Relaxed structures: amorphous La50Si50 oxynitride with 16% N

A learned potential made each cell by melting and quenching, and set its density. DFT then relaxed only the atoms.

A cell of the glass (La16N8O42Si15), relaxed in r2SCAN:
81
Lattice="10.5908 0 0 0 10.5908 0 0 0 10.5908" pbc="T T T"
Si 10.535 2.147 0.039
O 8.939 1.957 0.123
O 3.033 3.02 0.072
N 1.995 5.64 0.24
O 7.959 7.644 0.206
Si 3.902 9.739 0.152
Si 3.306 4.579 0.41
O 5.492 9.379 0.481
Si 2.149 7.301 0.773
O 0.57 7.809 0.84
O 9.182 5.425 0.862
La 7.634 3.508 1.419
O 0.438 2.666 1.568
O 3.286 10.345 1.555
La 4.313 1.862 1.731
O 6.878 1.126 1.938
O 6.24 5.566 1.88
O 3.791 4.497 2.035
La 0.486 5.526 2.408
O 2.507 7.178 2.375
La 7.917 7.389 2.586
Si 5.172 4.851 2.889
Si 0.985 2.262 3.081
O 5.722 7.85 3.134
O 2.538 1.917 3.297
O 8.067 9.767 3.339
Si 6.948 0.37 3.365
N 5.768 3.363 3.401
O 8.747 4.972 3.522
La 3.546 8.984 3.451
O 10.558 1.232 3.826
O 5.421 10.584 3.812
O 0.797 3.682 3.892
O 10.357 7.269 4.119
O 4.732 5.729 4.229
O 7.323 1.47 4.597
Si 5.652 7.101 4.589
La 10.064 9.727 4.773
Si 6.315 2.868 4.974
Si 8.099 5.248 5.001
N 7.236 6.695 5.022
O 2.047 9.389 5.27
La 2.964 3.715 5.419
Si 0.16 6.676 5.621
N 4.853 8.171 5.591
La 9.826 2.777 5.674
N 7.463 3.891 5.76
O 1.42 5.688 5.759
O 9.418 5.687 6.046
N 5.057 2.428 6.06
La 5.551 0.054 6.265
O 7.887 9.505 6.278
O 9.735 0.642 6.692
O 1.218 2.833 6.68
N 0.245 8.003 6.703
Si 1.8 8.772 6.764
Si 4.591 7.698 7.185
La 7.886 7.37 7.372
O 2.937 7.69 7.357
Si 8.443 10.577 7.399
O 5.338 6.318 7.644
O 7.234 1.006 7.76
O 3.254 4.012 7.834
O 1.766 9.978 7.857
O 5.445 8.778 8.108
La 5.624 3.917 8.26
La 1.313 5.154 8.396
La 2.268 1.707 8.64
O 8.702 9.698 8.747
O 9.795 6.703 9.058
O 7.457 5.611 9.313
O 0.42 3.22 9.493
La 0.284 9.073 9.529
O 4.052 0.436 9.737
O 4.572 5.097 10.147
La 6.946 0.486 10.162
O 0.684 0.75 10.232
Si 8.685 6.294 10.172
La 5.535 7.152 10.226
O 6.172 2.667 10.369
N 3.123 8.273 10.384

A cell of the glass (La16N8O44Si16), relaxed in r2SCAN:
84
Lattice="10.7055 0 0 0 10.7055 0 0 0 10.7055" pbc="T T T"
O 9.953 9.742 0.014
O 3.184 2.06 0.172
O 3.246 9.277 0.155
La 5.766 5.288 0.288
N 8.122 4.377 0.658
O 8.198 8.196 1
N 5.574 2.877 1.053
O 3.39 5.105 1.072
O 5.372 7.667 1.112
Si 6.13 1.212 1.173
La 9.905 2.507 1.198
O 0.955 4.369 1.499
Si 4.011 2.265 1.583
La 9.341 6.09 1.642
La 2.918 7.547 1.651
O 7.598 1.154 1.896
O 4.765 0.826 2.1
O 0.274 0.656 2.231
Si 2.419 4.476 2.301
La 9.061 9.893 2.369
O 7.061 6.35 2.642
Si 6.022 7.616 2.632
O 10.608 7.712 2.685
N 3.081 2.975 2.817
La 7.089 3.511 3.104
O 6.605 9.145 3.163
O 9.494 3.947 3.326
O 2.456 5.583 3.464
O 4.712 7.404 3.551
O 2.033 8.79 3.664
Si 0.537 8.278 4.047
La 1.445 0.62 4.391
O 10.28 9.519 4.471
O 5.842 4.341 4.609
Si 6.335 9.817 4.681
O 6.943 0.658 4.767
Si 9.823 3.532 4.884
O 0.337 2.502 5.145
O 4.772 9.9 5.132
La 3.733 3.777 5.163
O 0.691 7.254 5.324
N 8.349 2.973 5.515
La 3.397 7.533 5.459
O 3.465 1.462 5.72
O 10.186 4.932 5.714
O 7.084 8.819 5.666
Si 7.369 1.681 6.058
O 2.16 5.218 6.151
Si 0.712 5.865 6.248
Si 3.924 0.02 6.335
N 2.526 9.763 6.342
O 6.089 2.444 6.737
La 7.11 4.896 6.698
O 4.87 5.741 6.659
O 0.029 10.612 6.916
La 8.862 9.128 6.951
O 8.158 0.762 7.126
O 8.568 6.722 7.377
Si 1.455 10.167 7.559
O 4.748 0.023 7.742
N 0.513 6.377 7.886
La 10.084 1.998 8.005
N 3.217 7.288 8.083
Si 4.331 6.028 8.18
O 1.833 0.756 8.462
Si 9.609 6.135 8.482
O 1.132 8.94 8.639
N 9.384 4.492 8.753
Si 1.686 7.374 8.772
La 5.175 2.111 8.941
O 3.949 4.562 8.874
O 6.716 4.016 9.036
O 5.582 6.629 9.07
O 7.837 9.037 9.13
La 5.214 8.998 9.6
O 8.528 2.204 9.776
Si 8.189 3.802 9.762
O 9.511 7.1 9.852
La 1.831 4.324 9.967
O 0.519 2.388 10.093
O 1.63 6.806 10.3
Si 8.868 8.602 10.276
O 5.998 0.44 10.461
La 1.59 0.13 10.696

A cell of the glass (La14N8O39Si15), relaxed in r2SCAN:
76
Lattice="10.3426 0 0 0 10.3426 0 0 0 10.3426" pbc="T T T"
O 5.072 5.823 0.085
O 3.41 1.166 0.356
O 10.28 5.213 0.435
Si 4.96 0.612 0.525
Si 1.787 0.826 0.52
O 0.968 2.234 0.577
O 5.255 9.48 1.014
O 9.238 9.11 1.201
La 3.87 3.824 1.301
O 6.677 3.965 1.327
O 8.085 1.652 1.407
O 7.937 6.814 1.505
La 4.186 7.511 1.563
O 5.461 1.706 1.666
Si 6.843 2.504 1.97
O 1.627 0.367 2.114
Si 0.282 5.322 2.082
Si 8.979 7.873 2.214
O 1.816 4.749 2.328
N 0.242 7.087 2.37
La 9.904 2.309 2.755
O 4.677 5.456 2.788
N 9.539 4.526 3.153
La 6.984 5.532 3.251
O 2.787 7.396 3.418
O 3.97 2.926 3.509
O 7.053 2.842 3.591
Si 1.942 0.157 3.714
Si 1.227 7.583 3.72
O 8.426 8.099 3.715
O 0.964 9.207 4.014
N 3.497 0.184 4.248
O 8.289 0.858 4.525
O 1.015 1.331 4.547
La 3.289 5.138 4.574
Si 4.086 1.77 4.67
Si 7.135 1.895 5.01
O 5.439 6.975 5.047
N 0.881 6.876 5.224
N 5.586 1.433 5.464
La 9.222 9.337 5.496
O 7.2 5.201 5.557
La 9.524 5.213 5.793
N 3.101 2.496 5.896
Si 1.5 2.112 5.995
La 4.786 9.158 5.954
O 7.883 2.717 6.245
Si 5.941 5.96 6.249
O 0.615 3.416 6.305
O 4.716 4.889 6.527
O 3.149 7.447 6.627
Si 1.537 7.334 6.717
O 8.754 7.367 6.674
O 7.172 9.36 7.084
O 1.091 1.077 7.226
O 1.02 8.824 7.322
N 6.237 6.783 7.715
Si 7.552 7.866 7.657
O 3.391 10.22 7.677
La 4.569 2.361 7.81
Si 7.981 3.061 7.852
O 1.15 6.229 7.874
Si 1.815 10.156 8.032
O 8.88 4.435 8.073
O 6.553 3.479 8.48
O 8.794 1.902 8.643
La 3.748 6.042 8.568
La 0.647 3.643 9.003
O 3.052 3.81 9.137
O 8.214 7.99 9.156
O 5.78 0.909 9.514
N 1.294 10.113 9.649
La 7.302 5.551 9.838
La 8.014 0.048 9.864
La 0.47 7.701 9.976
O 2.633 7.271 10.278

A cell of the glass (La16N8O42Si15), relaxed in r2SCAN:
81
Lattice="10.5908 0 0 0 10.5908 0 0 0 10.5908" pbc="T T T"
O 9.875 5.408 0.009
O 0.648 2.503 0.188
La 1.581 5.271 0.333
O 4.05 9.865 0.28
Si 8.778 6.503 0.524
N 7.237 5.601 0.623
O 9.689 0.454 0.93
O 8.106 2.923 0.943
O 1.568 0.168 1.034
La 4.826 7.422 1.009
O 1.047 7.533 1.145
Si 0.432 1.344 1.319
Si 3.121 10.518 1.479
Si 5.321 1.858 1.602
Si 7.311 4.142 1.599
O 3.643 5.389 1.576
N 5.706 3.534 2.05
N 9.091 7.351 2.014
N 3.789 1.291 2.158
Si 0.141 7.144 2.45
O 3.048 9.164 2.428
O 6.399 1.044 2.588
Si 4.611 4.724 2.665
O 0.539 1.979 2.794
O 0.469 5.565 2.816
La 8.319 10.362 2.836
O 6.479 8.72 2.867
O 7.965 4.52 3.086
O 5.455 5.977 3.302
N 0.593 8.234 3.794
O 3.855 4.053 3.915
Si 2.221 8.766 3.851
La 10.016 3.854 4.046
La 7.528 6.912 4.033
La 2.838 1.996 4.292
O 3.305 7.712 4.401
La 5.083 9.565 4.443
O 8.524 1.524 4.533
La 6.519 2.7 4.534
O 2.494 10.136 4.705
O 8.818 9.231 4.822
O 4.859 1.202 5.238
Si 10.168 8.379 5.254
La 4.138 5.995 5.686
O 9.564 6.963 5.784
O 6.053 7.872 5.77
O 8.418 4.053 6.016
O 0.686 4.395 6.045
O 1.274 1.864 6.23
O 5.845 4.412 6.289
O 3.197 3.654 6.396
O 0.317 9.304 6.368
La 9.563 0.802 6.589
Si 1.669 3.378 6.845
Si 7.228 4.145 7.138
La 2.383 10.191 7.212
O 3.205 7.476 7.307
O 6.941 2.62 7.739
La 9.962 5.354 7.869
La 7.249 8.309 8.049
La 4.528 2.908 8.277
N 7.561 5.36 8.267
O 8.75 10.176 8.307
O 4.183 0.5 8.452
O 9.688 2.597 8.509
N 1.643 3.467 8.539
Si 2.477 7.405 8.742
O 0.832 0.711 8.767
O 1.027 6.656 8.772
Si 0.586 2.283 9.124
O 2.078 8.95 9.093
O 5.933 7.107 9.533
O 6.327 9.909 9.503
O 5.288 4.523 9.563
Si 6.502 5.567 9.596
La 7.876 1.494 9.749
Si 4.998 0.154 9.82
O 8.749 7.603 9.861
O 3.262 6.758 9.982
La 0.006 9.135 10.048
N 5.465 1.622 10.516

A cell of the glass (La16N8O44Si16), relaxed in r2SCAN:
84
Lattice="10.7055 0 0 0 10.7055 0 0 0 10.7055" pbc="T T T"
O 4.052 7.055 0.041
O 4.63 9.895 0.223
N 10 1.428 0.528
O 10.332 7.269 0.528
Si 5.379 0.605 0.621
O 7.812 7.614 0.733
La 8.618 5.099 0.787
Si 9.171 8.472 0.756
O 6.919 0.058 0.948
O 1.136 9.924 0.97
O 2.42 5.33 1.201
O 5.56 4.309 1.433
La 5.647 8.043 1.542
Si 10.689 2.422 1.751
O 1.578 2.037 1.888
N 4.692 1.276 1.993
N 10.303 4.068 1.99
O 9.383 9.116 2.263
La 3.284 3.405 2.414
O 7.488 2.864 2.663
Si 6.283 3.938 2.848
La 0.98 6.389 2.776
La 8.025 0.614 2.927
O 10.137 1.686 3.185
O 9.348 6.688 3.207
O 4.34 6.94 3.269
O 4.216 9.539 3.263
La 1.376 0.011 3.372
Si 4.633 0.46 3.441
O 7.076 5.236 3.446
Si 8.765 8.147 3.556
O 7.188 8.531 3.569
O 5.156 3.623 4.015
Si 3.563 8.165 4.01
N 1.901 8.276 3.991
La 9.262 3.85 4.11
O 1.944 4.68 4.228
O 3.409 1.153 4.293
O 5.975 0.513 4.379
O 9.375 8.896 4.864
La 5.619 5.709 5.296
O 8.548 1.506 5.364
O 4.23 7.968 5.53
O 1.043 0.001 5.645
O 0.124 6.083 5.598
Si 1.205 4.856 5.668
O 0.222 3.607 6.027
O 7.625 3.889 6.136
La 7.446 9.878 6.134
La 0.689 8.482 6.218
La 4.617 1.758 6.271
O 7.286 6.842 6.548
Si 8.004 2.367 6.622
O 2.273 5.187 6.864
O 5.013 10.106 6.861
Si 4.268 8.694 7.011
O 4.727 4.159 7.155
La 0.529 1.45 7.264
O 6.788 1.53 7.3
O 2.709 2.631 7.495
La 9.108 5.229 7.55
O 2.782 8.823 7.613
O 9.548 10.202 7.561
O 9.119 2.559 7.8
Si 3.184 4.181 7.801
O 5.145 7.597 7.873
Si 6.776 7.339 8.063
N 10.195 7.65 8.415
N 7.531 8.803 8.371
Si 9.186 9.02 8.647
O 7.093 6.018 8.972
O 1.037 0.216 9.324
N 3.307 4.653 9.402
O 10.244 5.256 9.597
La 7.991 1.251 9.703
La 5.672 4.063 9.674
Si 0.103 6.761 9.696
O 1.723 6.868 9.827
La 2.704 9.2 9.967
O 5.554 1.64 10.078
O 7.818 3.495 10.122
N 9.474 9.652 10.265
Si 2.937 5.885 10.468
Si 0.126 0.058 10.681

A cell of the glass (La14N8O41Si16), relaxed in r2SCAN:
79
Lattice="10.4628 0 0 0 10.4628 0 0 0 10.4628" pbc="T T T"
O 5.322 10.122 0.006
O 9.281 4.03 0.12
O 6.772 2.678 0.223
O 0.078 1.288 0.54
Si 8.461 8.185 0.489
La 6.447 5.147 0.555
La 3.382 8.051 0.568
O 1.725 9.66 0.604
Si 6.733 9.843 0.758
O 4.224 3.962 1.003
O 2.227 5.867 1.05
O 6.845 8.2 1.235
Si 1.185 0.462 1.401
La 10.317 5.885 1.471
La 8.643 2.107 1.665
O 9.532 8.001 1.661
La 4.863 1.759 1.781
O 2.357 1.483 1.895
Si 3.418 5.086 1.868
O 6.851 0.364 2.051
O 4.521 6.273 2.175
O 7.429 5.714 2.633
O 3.93 9.041 2.688
O 0.286 0.11 2.785
O 6.568 3.301 2.835
O 10.141 3.431 3.148
O 2.867 4.417 3.273
La 6.024 7.67 3.459
O 1.759 7.643 3.574
Si 6.98 4.573 3.752
N 10.098 6.026 3.867
Si 2.989 8.682 3.934
O 4.25 1.355 4.009
La 1.915 2.372 4.018
Si 9.758 4.484 4.37
Si 0.408 10.135 4.358
Si 0.549 7.157 4.648
O 2.081 9.955 4.565
O 5.851 5.397 4.658
N 8.174 4.193 4.92
N 10.207 8.718 5.034
O 0.03 1.024 5.149
O 3.888 7.986 5.086
O 7.459 8.107 5.185
La 3.529 5.414 5.499
Si 4.666 1.558 5.562
O 0.266 4.046 5.684
O 6.253 1.592 5.881
O 3.714 2.895 5.902
Si 8.738 8.674 5.984
N 1.29 6.573 6.078
La 8.543 2.078 6.281
O 4.067 0.433 6.63
La 7.201 5.827 6.745
O 8.481 10.068 6.754
Si 0.781 5.154 6.894
O 8.936 7.482 7.108
La 2.159 9.01 7.079
O 4.845 5.92 7.332
O 2.137 4.465 7.43
La 6.016 10.205 7.914
O 6.319 7.883 7.953
O 1.608 0.5 8.06
La 2.893 2.375 8.13
N 10.046 5.385 8.13
O 9.947 2.704 8.265
Si 4.966 7.132 8.408
O 7.599 1.364 8.497
N 7.529 4.034 8.454
O 3.785 8.26 8.492
Si 9.679 7.055 8.562
O 0.367 8.207 8.645
O 5.17 2.297 8.678
Si 9.23 4.02 8.932
La 9.937 0.226 8.975
Si 6.716 2.63 9.042
O 5.002 6.546 9.904
N 8.652 6.878 9.895
N 8.169 9.763 10.327
